Relaxed structures from a DFT study of S substituting for Cu at the metastable form of the coincidence interface of Al-terminated θ-CuAl2(001) with N-terminated WC-type TaN(0001)

They can include metastable forms and reference structures, such as a clean host or a free molecule. Learned potentials proposed many of the starting structures, and made any amorphous part.

A periodic cell (Al70Cu34N60STa45), relaxed in r2SCAN with the first 48 atoms held:
210
Lattice="6.0007 6.0007 0 -12.0015 6.0007 0 1.5466 -1.2578 23.6513" pbc="T T T"
Al -7.892 7.924 0.047
Al -6.105 5.568 0.12
Cu -2.652 1.959 0.206
Cu -4.352 3.866 0.343
Cu -5.018 10.538 0.312
Cu 1.978 3.51 0.372
Ta -8.828 6.54 19.531
Ta 0.406 1.334 19.592
Ta -2.414 2.139 19.618
Ta -5.202 2.934 19.637
Ta 2.379 3.336 19.554
Ta -8.042 3.743 19.617
Ta -0.398 4.147 19.63
Ta 4.409 5.306 19.619
Ta -6.038 5.78 19.596
Ta 1.585 6.112 19.632
Ta -4.007 7.711 19.58
Ta -6.847 8.548 19.637
Ta -4.772 10.523 19.595
Ta -3.206 4.921 19.688
Ta -1.187 6.921 19.667
N 3.502 2.132 20.94
N -4.922 4.561 20.943
N -5.625 7.399 20.919
N 1.612 0.13 20.959
N -1.195 0.928 21.035
N -3.982 1.686 20.997
N 0.813 2.938 20.982
N -1.954 3.702 20.976
N 5.672 4.163 21.024
N 2.797 4.888 21.023
N -7.68 5.395 20.961
N 0.007 5.747 20.972
N -2.795 6.582 20.977
N -3.623 9.255 21.001
N -0.79 8.56 21.191
Al 0.096 -0.261 22.008
Al -0.747 2.615 22.022
Al -6.528 4.344 21.976
Al 3.145 6.457 22.017
Al -2.45 8.074 22.05
Al -5.279 8.895 21.996
Al 3.174 0.556 22.096
Al 2.391 3.307 22.133
Cu -4.434 6.116 22.146
Al 0.831 8.003 22.429
Cu -2.296 4.646 22.769
Al 0.194 5.395 22.819
Cu -0.276 2.634 0.243
Cu 0.559 7.719 0.593
Cu 4.318 4.425 0.672
Cu -1.988 4.715 0.661
Cu -8.523 5.187 0.69
Cu -5.385 8.007 0.718
Al -10.363 6.839 1.02
Al 2.28 5.96 1.389
Al -1.074 0.737 1.746
Al -3.93 6.061 1.712
Al -3.276 8.97 1.659
Al -1.301 7 2.047
Al 0.134 4.354 2.106
Al -5.956 3.847 2.233
Al -3.08 2.79 2.32
Al -7.171 6.788 2.29
Al -8.894 8.793 2.397
Al -6 9.934 2.4
Cu 0.781 2.008 2.981
Cu -8.12 4.682 3.093
Cu -2.126 4.915 3.122
Cu 0.843 7.666 3.141
Cu 3.891 4.932 3.174
Cu -5.091 7.765 3.155
Al -9.264 6.798 4.233
Al -3.079 6.916 4.345
Al -1.202 2.825 4.373
Al 5.907 5.853 4.359
Al 2.87 6.87 4.424
Al -4.167 9.89 4.354
Al -4.233 3.841 4.46
Al 1.745 3.972 4.49
Al -6.082 5.711 4.453
Al -7.27 8.751 4.524
Al -1.18 8.762 4.45
Al -0.127 5.823 4.571
Cu 0.804 1.844 5.514
Cu -8.233 4.893 5.488
Cu -2.18 4.869 5.524
Cu -5.165 7.895 5.511
Cu 3.851 4.849 5.62
Cu 0.812 7.827 5.717
Al 2.833 2.73 6.65
Al -3.025 2.793 6.644
Al -4.21 5.898 6.59
Al -1.148 0.847 6.719
Al -7.234 6.921 6.706
Al -0.126 3.764 6.813
Al -6.333 3.905 6.763
Al -10.27 5.919 6.754
Al -1.317 6.923 6.844
Al -3.199 8.908 6.75
Al 1.946 5.759 6.87
Al -6.253 9.912 6.85
Cu -8.288 4.934 7.943
Cu -5.165 7.917 7.902
Cu -2.108 4.802 7.968
Cu -4.448 4.285 8.238
Al 0.834 7.872 8.265
Cu -2.084 1.933 8.877
Al -4.59 10.25 8.945
Al 0.377 1.393 8.991
Al 4.305 5.349 8.987
Al -6.183 5.922 9.029
Al -8.869 6.97 9.022
Cu -1.842 8.817 8.954
Al 2.221 3.502 9.075
Al -3.369 6.723 9.064
Cu -6.959 8.785 9.241
Cu -0.297 3.912 9.326
Cu 1.779 5.912 9.337
Cu -0.89 6.486 9.335
S -4.471 3.152 10.1
Al -9.189 4.908 11.185
Al 5.978 5.751 11.205
Al -2.306 8.028 11.23
Al -5.228 8.934 11.224
Al 1.964 1.723 11.28
Al -0.877 2.57 11.28
Al 3.989 3.724 11.259
Al -6.325 4.113 11.25
Al 1.174 4.533 11.312
Al -1.559 5.235 11.295
Al 3.146 6.557 11.295
Al -7.229 6.939 11.254
Al 0.508 7.29 11.267
Al -4.425 6.077 11.355
N -1.207 0.922 12.32
N -7.622 5.311 12.304
N -10.406 6.103 12.322
N -5.608 7.343 12.313
N -8.408 8.118 12.343
N -0.764 8.503 12.316
N -3.581 9.288 12.276
N -6.393 10.132 12.324
N 0.808 2.902 12.364
N -1.944 3.73 12.415
N 2.817 4.891 12.364
N 0.018 5.703 12.411
N -2.773 6.499 12.362
N -4.881 4.605 12.457
N 1.995 7.619 12.461
Ta 0.39 1.316 13.81
Ta -2.421 2.132 13.792
Ta -5.184 2.923 13.788
Ta 2.404 3.31 13.824
Ta -0.397 4.112 13.846
Ta -3.206 4.904 13.795
Ta 4.402 5.322 13.813
Ta -6.022 5.734 13.825
Ta -8.812 6.513 13.798
Ta -1.191 6.915 13.83
Ta -3.993 7.721 13.804
Ta -6.8 8.526 13.803
Ta -1.999 9.714 13.791
Ta -4.799 10.518 13.79
Ta 1.604 6.101 13.859
N 1.591 0.116 15.233
N -1.211 0.926 15.248
N 3.599 2.121 15.238
N 5.601 4.125 15.238
N -7.616 5.316 15.241
N -5.604 7.335 15.246
N -0.8 8.528 15.248
N -3.602 9.322 15.232
N -4.006 1.725 15.26
N 0.795 2.915 15.256
N -2.012 3.725 15.259
N -4.809 4.529 15.251
N 2.807 4.918 15.262
N -0.012 5.728 15.283
N -2.805 6.52 15.254
Ta 0.39 1.322 16.698
Ta -2.407 2.126 16.715
Ta -5.206 2.927 16.72
Ta 2.396 3.324 16.698
Ta -8 3.718 16.702
Ta -0.41 4.126 16.726
Ta -3.207 4.924 16.728
Ta 4.4 5.326 16.71
Ta -6.005 5.725 16.706
Ta 1.596 6.128 16.73
Ta -8.806 6.52 16.682
Ta -1.203 6.926 16.731
Ta -4 7.719 16.702
Ta -6.802 8.527 16.702
Ta -4.803 10.52 16.695
N 1.581 0.128 18.109
N -1.21 0.927 18.134
N 3.59 2.135 18.107
N 0.787 2.926 18.122
N 5.596 4.13 18.136
N 2.802 4.934 18.135
N -7.614 5.328 18.12
N -5.623 7.344 18.12
N -3.604 9.326 18.124
N -4.012 1.737 18.156
N -2.017 3.733 18.162
N -4.811 4.533 18.16
N -0.011 5.737 18.16
N -2.799 6.515 18.16
N -0.807 8.536 18.156

A periodic cell (Al70Cu35N60Ta45), relaxed in r2SCAN with the first 48 atoms held:
210
Lattice="6.0007 6.0007 0 -12.0015 6.0007 0 1.5466 -1.2578 23.6513" pbc="T T T"
Al -7.892 7.924 0.047
Al -6.105 5.568 0.12
Cu -2.652 1.959 0.206
Cu -4.352 3.866 0.343
Cu -5.018 10.538 0.312
Cu 1.978 3.51 0.372
Ta -8.828 6.54 19.531
Ta 0.406 1.334 19.592
Ta -2.414 2.139 19.618
Ta -5.202 2.934 19.637
Ta 2.379 3.336 19.554
Ta -8.042 3.743 19.617
Ta -0.398 4.147 19.63
Ta 4.409 5.306 19.619
Ta -6.038 5.78 19.596
Ta 1.585 6.112 19.632
Ta -4.007 7.711 19.58
Ta -6.847 8.548 19.637
Ta -4.772 10.523 19.595
Ta -3.206 4.921 19.688
Ta -1.187 6.921 19.667
N 3.502 2.132 20.94
N -4.922 4.561 20.943
N -5.625 7.399 20.919
N 1.612 0.13 20.959
N -1.195 0.928 21.035
N -3.982 1.686 20.997
N 0.813 2.938 20.982
N -1.954 3.702 20.976
N 5.672 4.163 21.024
N 2.797 4.888 21.023
N -7.68 5.395 20.961
N 0.007 5.747 20.972
N -2.795 6.582 20.977
N -3.623 9.255 21.001
N -0.79 8.56 21.191
Al 0.096 -0.261 22.008
Al -0.747 2.615 22.022
Al -6.528 4.344 21.976
Al 3.145 6.457 22.017
Al -2.45 8.074 22.05
Al -5.279 8.895 21.996
Al 3.174 0.556 22.096
Al 2.391 3.307 22.133
Cu -4.434 6.116 22.146
Al 0.831 8.003 22.429
Cu -2.296 4.646 22.769
Al 0.194 5.395 22.819
Cu -0.276 2.631 0.257
Cu 0.555 7.716 0.619
Cu 4.32 4.417 0.686
Cu -1.993 4.714 0.679
Cu -8.53 5.188 0.705
Cu -5.4 8.001 0.738
Al -10.381 6.842 1.022
Al 2.268 5.943 1.374
Al -3.932 6.066 1.718
Al -3.292 8.968 1.675
Al -1.096 0.742 1.776
Al 0.107 4.346 2.136
Al -1.326 6.99 2.079
Al -3.123 2.776 2.333
Al -5.963 3.838 2.259
Al -7.186 6.76 2.306
Al -8.908 8.777 2.409
Al -5.996 9.934 2.418
Cu 0.766 1.995 3.006
Cu -8.132 4.655 3.134
Cu -2.172 4.898 3.168
Cu 3.869 4.92 3.184
Cu -5.108 7.746 3.182
Cu 0.809 7.65 3.19
Al -9.281 6.768 4.249
Al -1.232 2.817 4.389
Al 5.884 5.831 4.389
Al -3.124 6.869 4.437
Al -4.182 9.846 4.408
Al -4.254 3.83 4.505
Al 1.716 3.951 4.511
Al -6.105 5.695 4.506
Al 2.847 6.853 4.456
Al -7.285 8.723 4.533
Al -1.206 8.733 4.516
Al -0.172 5.798 4.611
Cu 0.769 1.831 5.542
Cu -8.24 4.854 5.538
Cu -5.178 7.848 5.546
Cu -2.224 4.849 5.609
Cu 3.809 4.835 5.638
Cu 0.801 7.811 5.757
Al -1.232 0.88 6.695
Al 2.808 2.705 6.664
Al -3.124 2.848 6.735
Al -10.298 5.897 6.745
Al -7.255 6.902 6.726
Al -0.228 3.737 6.841
Al -6.285 3.889 6.85
Al -4.266 5.801 6.757
Al -3.191 8.863 6.844
Al -6.273 9.895 6.82
Al 1.863 5.721 6.893
Al -1.29 6.868 6.894
Cu -5.198 7.927 7.938
Cu -8.363 4.9 7.979
Cu -2.225 4.789 8.127
Al 0.907 7.932 8.377
Cu -2.07 1.955 8.846
Cu -4.551 4.3 8.772
Al -4.733 10.354 8.945
Al 0.392 1.427 8.959
Al 4.341 5.351 8.98
Al -6.289 5.945 9.049
Al -8.907 6.963 9.019
Al 2.249 3.54 9.082
Al -3.313 6.902 9.051
Cu -7.028 8.803 9.215
Cu -1.273 9.096 9.165
Cu -0.26 3.961 9.323
Cu -0.877 6.532 9.339
Cu 1.812 5.962 9.361
Cu -3.692 2.812 10.392
Al -9.16 4.903 11.149
Al -0.886 2.567 11.246
Al -6.305 4.092 11.227
Al 5.989 5.752 11.204
Al -2.3 8.051 11.224
Al -5.209 8.919 11.192
Al 1.962 1.734 11.274
Al 3.995 3.733 11.258
Al 1.183 4.52 11.306
Al -1.563 5.234 11.268
Al -4.405 6.057 11.291
Al 3.184 6.533 11.281
Al -7.228 6.953 11.261
Al 0.461 7.258 11.275
N -1.199 0.927 12.32
N -7.612 5.312 12.298
N -10.4 6.107 12.313
N -2.772 6.491 12.341
N -5.593 7.339 12.294
N -8.405 8.124 12.341
N -0.758 8.493 12.342
N -3.571 9.294 12.256
N -6.386 10.131 12.317
N 0.808 2.906 12.367
N -1.945 3.732 12.402
N -4.861 4.58 12.399
N 2.822 4.897 12.37
N 0.021 5.699 12.405
N 2.003 7.68 12.39
Ta 0.396 1.319 13.805
Ta -2.411 2.138 13.789
Ta -5.183 2.926 13.785
Ta 2.409 3.314 13.822
Ta -0.39 4.116 13.839
Ta -3.201 4.905 13.784
Ta 4.408 5.325 13.81
Ta -6.013 5.731 13.8
Ta 1.611 6.115 13.835
Ta -8.806 6.514 13.789
Ta -1.189 6.912 13.826
Ta -3.99 7.719 13.787
Ta -6.792 8.528 13.796
Ta -1.994 9.715 13.782
Ta -4.792 10.519 13.778
N 1.596 0.117 15.225
N -1.206 0.928 15.242
N -4.003 1.731 15.25
N 3.604 2.123 15.231
N 5.606 4.126 15.23
N -4.806 4.53 15.238
N -7.609 5.318 15.229
N -2.802 6.52 15.245
N -5.599 7.332 15.232
N -0.797 8.527 15.243
N -3.598 9.322 15.222
N 0.799 2.918 15.251
N -2.007 3.729 15.252
N 2.807 4.926 15.253
N -0.002 5.73 15.272
Ta 0.394 1.323 16.695
Ta -2.404 2.128 16.712
Ta -5.204 2.928 16.715
Ta 2.399 3.326 16.695
Ta -7.997 3.719 16.697
Ta -0.406 4.128 16.722
Ta -3.204 4.925 16.722
Ta 4.403 5.328 16.707
Ta -6.001 5.726 16.698
Ta 1.599 6.131 16.723
Ta -8.803 6.521 16.677
Ta -1.201 6.927 16.727
Ta -3.998 7.72 16.695
Ta -6.799 8.527 16.697
Ta -4.799 10.52 16.689
N 1.583 0.129 18.106
N -1.208 0.927 18.131
N 3.592 2.136 18.104
N 0.788 2.926 18.119
N 5.597 4.13 18.133
N 2.804 4.935 18.132
N -7.612 5.329 18.115
N -5.62 7.343 18.116
N -3.602 9.326 18.12
N -4.011 1.737 18.152
N -2.015 3.734 18.159
N -4.81 4.534 18.157
N -0.008 5.738 18.156
N -2.798 6.515 18.157
N -0.805 8.536 18.153

A periodic cell (Al70Cu34N60STa45), relaxed in r2SCAN with the first 48 atoms held:
210
Lattice="6.0007 6.0007 0 -12.0015 6.0007 0 1.5466 -1.2578 23.6513" pbc="T T T"
Al -7.892 7.924 0.047
Al -6.105 5.568 0.12
Cu -2.652 1.959 0.206
Cu -4.352 3.866 0.343
Cu -5.018 10.538 0.312
Cu 1.978 3.51 0.372
Ta -8.828 6.54 19.531
Ta 0.406 1.334 19.592
Ta -2.414 2.139 19.618
Ta -5.202 2.934 19.637
Ta 2.379 3.336 19.554
Ta -8.042 3.743 19.617
Ta -0.398 4.147 19.63
Ta 4.409 5.306 19.619
Ta -6.038 5.78 19.596
Ta 1.585 6.112 19.632
Ta -4.007 7.711 19.58
Ta -6.847 8.548 19.637
Ta -4.772 10.523 19.595
Ta -3.206 4.921 19.688
Ta -1.187 6.921 19.667
N 3.502 2.132 20.94
N -4.922 4.561 20.943
N -5.625 7.399 20.919
N 1.612 0.13 20.959
N -1.195 0.928 21.035
N -3.982 1.686 20.997
N 0.813 2.938 20.982
N -1.954 3.702 20.976
N 5.672 4.163 21.024
N 2.797 4.888 21.023
N -7.68 5.395 20.961
N 0.007 5.747 20.972
N -2.795 6.582 20.977
N -3.623 9.255 21.001
N -0.79 8.56 21.191
Al 0.096 -0.261 22.008
Al -0.747 2.615 22.022
Al -6.528 4.344 21.976
Al 3.145 6.457 22.017
Al -2.45 8.074 22.05
Al -5.279 8.895 21.996
Al 3.174 0.556 22.096
Al 2.391 3.307 22.133
Cu -4.434 6.116 22.146
Al 0.831 8.003 22.429
Cu -2.296 4.646 22.769
Al 0.194 5.395 22.819
Cu -0.26 2.572 0.224
Cu 0.576 7.703 0.599
Cu 4.337 4.397 0.673
Cu -1.974 4.681 0.667
Cu -8.524 5.148 0.69
Cu -5.384 7.97 0.731
Al -10.365 6.818 1.009
Al 2.274 5.919 1.422
Al -3.912 6.037 1.704
Al -3.272 8.92 1.654
Al -1.085 0.704 1.774
Al -1.295 6.924 2.041
Al 0.114 4.234 2.096
Al -5.953 3.791 2.24
Al -3.115 2.729 2.326
Al -7.172 6.707 2.297
Al -8.892 8.714 2.385
Al -5.984 9.854 2.401
Cu 0.79 1.897 3.021
Cu -8.12 4.596 3.117
Cu -2.155 4.829 3.131
Cu 3.902 4.842 3.149
Cu 0.831 7.59 3.146
Cu -5.093 7.675 3.182
Al -9.245 6.702 4.239
Al -1.195 2.721 4.369
Al 1.748 3.82 4.417
Al 5.889 5.762 4.391
Al -3.108 6.779 4.414
Al 2.911 6.769 4.36
Al -4.181 9.78 4.386
Al -4.247 3.739 4.498
Al -6.096 5.617 4.487
Al -0.166 5.691 4.474
Al -7.266 8.63 4.517
Al -1.195 8.639 4.478
Cu -2.183 4.727 5.545
Cu -8.219 4.76 5.52
Cu 0.8 1.739 5.569
Cu 3.846 4.748 5.617
Cu -5.164 7.753 5.556
Cu 0.837 7.671 5.686
Al 1.712 5.465 6.554
Al -1.245 0.798 6.71
Al -3.102 2.743 6.722
Al 2.83 2.662 6.677
Al -4.24 5.657 6.672
Al -10.224 5.804 6.684
Al -3.166 8.738 6.725
Al -6.243 3.805 6.761
Al -1.253 6.688 6.803
Al -7.219 6.798 6.76
Al -6.225 9.782 6.785
Al -0.212 3.592 6.871
Cu -2.144 4.695 8.049
Cu -8.291 4.752 7.979
Cu -5.157 7.794 7.972
Al 0.879 7.686 8.176
Cu -4.402 3.966 8.648
Cu -1.965 2.109 8.873
Al -4.867 10.544 8.949
Al 0.444 1.42 8.963
Al 4.476 5.362 9.023
Al -8.853 6.858 9.022
Al 2.294 3.453 9.102
Al -6.185 5.725 9.1
Al -3.508 6.399 9.112
Cu -7.048 8.789 9.182
Cu -3.205 8.829 9.239
Cu -6.715 3.193 9.258
Cu -1.113 6.697 9.317
Cu -0.252 3.948 9.355
S 1.799 6.07 9.587
Al -0.022 -0.214 11.24
Al 3.997 3.75 11.249
Al -9.196 4.91 11.182
Al -1.571 5.244 11.249
Al -7.221 6.972 11.223
Al -5.199 8.944 11.175
Al 1.962 1.737 11.275
Al -0.877 2.589 11.255
Al 1.151 4.465 11.335
Al 3.239 6.642 11.303
Al 0.405 7.382 11.291
Al -2.31 8.04 11.26
Al -6.349 4.159 11.362
Al -4.432 6.065 11.4
N 3.592 2.137 12.334
N 5.606 4.15 12.32
N 2.805 4.942 12.306
N -7.632 5.331 12.321
N -10.406 6.126 12.332
N -5.604 7.366 12.303
N -3.597 9.329 12.338
N -1.185 0.955 12.359
N 0.803 2.903 12.396
N -1.941 3.755 12.406
N -4.865 4.581 12.439
N 0.02 5.735 12.359
N -2.786 6.52 12.37
N 1.982 7.674 12.36
N -0.798 8.523 12.383
Ta 0.393 1.336 13.826
Ta -2.421 2.161 13.784
Ta -5.186 2.937 13.796
Ta 2.405 3.335 13.816
Ta -8.012 3.731 13.816
Ta -0.396 4.136 13.838
Ta -3.203 4.918 13.797
Ta 4.396 5.344 13.809
Ta -6.022 5.748 13.826
Ta 1.602 6.133 13.818
Ta -8.811 6.533 13.797
Ta -1.198 6.927 13.84
Ta -4.002 7.742 13.811
Ta -6.802 8.545 13.797
Ta -4.806 10.537 13.796
N 1.59 0.132 15.238
N -1.214 0.942 15.247
N -4.008 1.74 15.245
N 3.596 2.139 15.232
N 5.594 4.14 15.236
N -4.81 4.54 15.248
N 2.8 4.941 15.248
N -7.617 5.332 15.245
N -5.608 7.348 15.245
N -3.608 9.336 15.243
N 0.795 2.934 15.255
N -2.011 3.741 15.252
N -0.007 5.744 15.271
N -2.808 6.531 15.257
N -0.803 8.538 15.258
Ta 0.389 1.333 16.701
Ta -2.408 2.136 16.712
Ta -5.206 2.935 16.721
Ta 2.395 3.337 16.695
Ta -8.001 3.727 16.71
Ta -0.408 4.137 16.723
Ta -3.207 4.933 16.729
Ta 4.397 5.337 16.707
Ta -6.006 5.734 16.707
Ta 1.596 6.138 16.719
Ta -8.808 6.531 16.683
Ta -1.203 6.934 16.733
Ta -4.003 7.727 16.705
Ta -6.805 8.537 16.701
Ta -4.806 10.53 16.698
N 1.58 0.134 18.11
N -1.211 0.932 18.133
N 3.589 2.142 18.106
N 0.786 2.932 18.121
N 5.593 4.136 18.135
N 2.801 4.94 18.132
N -7.615 5.335 18.12
N -5.625 7.349 18.121
N -3.606 9.331 18.125
N -4.012 1.74 18.153
N -2.016 3.738 18.16
N -4.812 4.538 18.16
N -0.009 5.742 18.157
N -2.8 6.519 18.16
N -0.807 8.54 18.157

A periodic cell (Al70Cu34N60STa45), relaxed in r2SCAN with the first 48 atoms held:
210
Lattice="6.0007 6.0007 0 -12.0015 6.0007 0 1.5466 -1.2578 23.6513" pbc="T T T"
Al -7.892 7.924 0.047
Al -6.105 5.568 0.12
Cu -2.652 1.959 0.206
Cu -4.352 3.866 0.343
Cu -5.018 10.538 0.312
Cu 1.978 3.51 0.372
Ta -8.828 6.54 19.531
Ta 0.406 1.334 19.592
Ta -2.414 2.139 19.618
Ta -5.202 2.934 19.637
Ta 2.379 3.336 19.554
Ta -8.042 3.743 19.617
Ta -0.398 4.147 19.63
Ta 4.409 5.306 19.619
Ta -6.038 5.78 19.596
Ta 1.585 6.112 19.632
Ta -4.007 7.711 19.58
Ta -6.847 8.548 19.637
Ta -4.772 10.523 19.595
Ta -3.206 4.921 19.688
Ta -1.187 6.921 19.667
N 3.502 2.132 20.94
N -4.922 4.561 20.943
N -5.625 7.399 20.919
N 1.612 0.13 20.959
N -1.195 0.928 21.035
N -3.982 1.686 20.997
N 0.813 2.938 20.982
N -1.954 3.702 20.976
N 5.672 4.163 21.024
N 2.797 4.888 21.023
N -7.68 5.395 20.961
N 0.007 5.747 20.972
N -2.795 6.582 20.977
N -3.623 9.255 21.001
N -0.79 8.56 21.191
Al 0.096 -0.261 22.008
Al -0.747 2.615 22.022
Al -6.528 4.344 21.976
Al 3.145 6.457 22.017
Al -2.45 8.074 22.05
Al -5.279 8.895 21.996
Al 3.174 0.556 22.096
Al 2.391 3.307 22.133
Cu -4.434 6.116 22.146
Al 0.831 8.003 22.429
Cu -2.296 4.646 22.769
Al 0.194 5.395 22.819
Cu -0.277 2.607 0.222
Cu 0.609 7.696 0.601
Cu 4.351 4.398 0.692
Cu -1.94 4.685 0.664
Cu -8.521 5.191 0.692
Cu -5.358 7.981 0.712
Al -10.367 6.838 1.003
Al 2.318 5.919 1.395
Al -3.235 8.946 1.632
Al -3.866 6.03 1.695
Al -1.049 0.716 1.784
Al 0.195 4.248 2.137
Al -1.246 6.973 2.055
Al -3.014 2.784 2.32
Al -5.854 3.816 2.262
Al -7.144 6.749 2.298
Al -8.876 8.744 2.396
Al -5.942 9.872 2.405
Cu 0.85 1.905 3.048
Cu -8.032 4.61 3.1
Cu -2.034 4.878 3.134
Cu 0.932 7.593 3.124
Cu -5.035 7.697 3.139
Cu 3.957 4.859 3.184
Al -9.178 6.699 4.257
Al -4.083 9.806 4.332
Al -1.099 2.762 4.381
Al 5.991 5.762 4.4
Al -3.029 6.833 4.365
Al 2.995 6.793 4.404
Al -4.12 3.821 4.469
Al 1.832 3.853 4.534
Al -5.997 5.658 4.461
Al -0.007 5.736 4.545
Al -7.202 8.648 4.506
Al -1.085 8.66 4.452
Cu -8.106 4.769 5.506
Cu -2.052 4.828 5.532
Cu -5.074 7.787 5.505
Cu 0.901 1.728 5.583
Cu 3.954 4.763 5.636
Cu 0.988 7.729 5.641
Al -1.142 0.834 6.705
Al 2.953 2.632 6.685
Al -2.931 2.853 6.663
Al -5.983 3.821 6.677
Al -4.077 5.772 6.696
Al -3.083 8.756 6.654
Al 2.002 5.576 6.835
Al -10.142 5.777 6.763
Al -7.067 6.864 6.751
Al -1.117 6.886 6.816
Al -6.125 9.782 6.774
Al -0.05 3.651 6.851
Cu -7.998 4.85 7.85
Cu -5.014 7.879 7.944
Cu -1.979 4.837 7.968
Al 1.231 7.762 8.181
Cu -4.106 4.115 8.772
Cu -2.201 1.992 8.921
Al 0.34 1.411 8.993
Al 4.314 5.335 8.96
Al -8.848 6.892 8.995
Al -4.954 10.456 9.009
Cu -6.302 3.228 9.119
Al 2.249 3.443 9.083
Al -5.955 5.87 9.068
Al -3.245 6.628 9.096
Cu -6.944 8.742 9.217
Cu -0.24 3.942 9.34
Cu 1.84 5.838 9.339
Cu -0.766 6.606 9.306
S -2.383 9.669 9.696
Al -1.57 5.228 11.233
Al 5.948 5.775 11.22
Al -7.224 6.955 11.223
Al -5.273 8.951 11.246
Al 1.949 1.746 11.262
Al -0.893 2.58 11.265
Al 3.97 3.735 11.252
Al -6.343 4.173 11.333
Al 1.165 4.543 11.318
Al -9.279 4.997 11.307
Al -4.421 6.069 11.342
Al 3.136 6.601 11.262
Al 0.474 7.331 11.25
Al -2.344 7.959 11.254
N -1.226 0.939 12.323
N 3.58 2.125 12.345
N 5.577 4.149 12.342
N -7.636 5.34 12.323
N -5.62 7.349 12.327
N -0.815 8.526 12.308
N -3.635 9.309 12.305
N 1.56 0.14 12.357
N 0.794 2.916 12.368
N -1.954 3.747 12.406
N -4.874 4.593 12.429
N 2.802 4.913 12.362
N -0.005 5.725 12.391
N -2.795 6.485 12.383
N 1.97 7.673 12.395
Ta 0.373 1.335 13.816
Ta -2.436 2.15 13.779
Ta -5.203 2.933 13.781
Ta 2.388 3.327 13.822
Ta -0.409 4.13 13.836
Ta -3.216 4.908 13.796
Ta 4.38 5.338 13.813
Ta -6.033 5.744 13.825
Ta 1.588 6.126 13.832
Ta -8.824 6.533 13.812
Ta -1.208 6.924 13.826
Ta -4.016 7.731 13.809
Ta -6.82 8.537 13.81
Ta -2.025 9.725 13.794
Ta -4.827 10.53 13.81
N 1.576 0.13 15.241
N -1.227 0.939 15.247
N -4.021 1.738 15.247
N 3.585 2.134 15.242
N 5.581 4.136 15.245
N -4.821 4.534 15.246
N -7.627 5.326 15.242
N -5.617 7.342 15.249
N -0.815 8.537 15.245
N -3.618 9.331 15.237
N 0.782 2.929 15.256
N -2.022 3.735 15.254
N 2.789 4.935 15.256
N -0.021 5.74 15.273
N -2.816 6.525 15.255
Ta 0.38 1.331 16.7
Ta -2.416 2.134 16.711
Ta -5.215 2.933 16.716
Ta 2.387 3.334 16.698
Ta -8.009 3.723 16.704
Ta -0.417 4.134 16.723
Ta -3.214 4.929 16.727
Ta 4.389 5.335 16.709
Ta -6.012 5.73 16.706
Ta 1.587 6.137 16.722
Ta -8.815 6.527 16.686
Ta -1.211 6.932 16.729
Ta -4.009 7.724 16.703
Ta -6.812 8.533 16.706
Ta -4.813 10.527 16.7
N 1.576 0.133 18.111
N -1.216 0.932 18.133
N 3.585 2.14 18.108
N 0.781 2.931 18.122
N 5.59 4.134 18.138
N 2.796 4.939 18.134
N -7.618 5.331 18.12
N -5.628 7.347 18.121
N -3.609 9.329 18.125
N -4.017 1.74 18.153
N -2.021 3.737 18.16
N -4.816 4.535 18.16
N -0.014 5.741 18.157
N -2.803 6.517 18.16
N -0.811 8.539 18.155
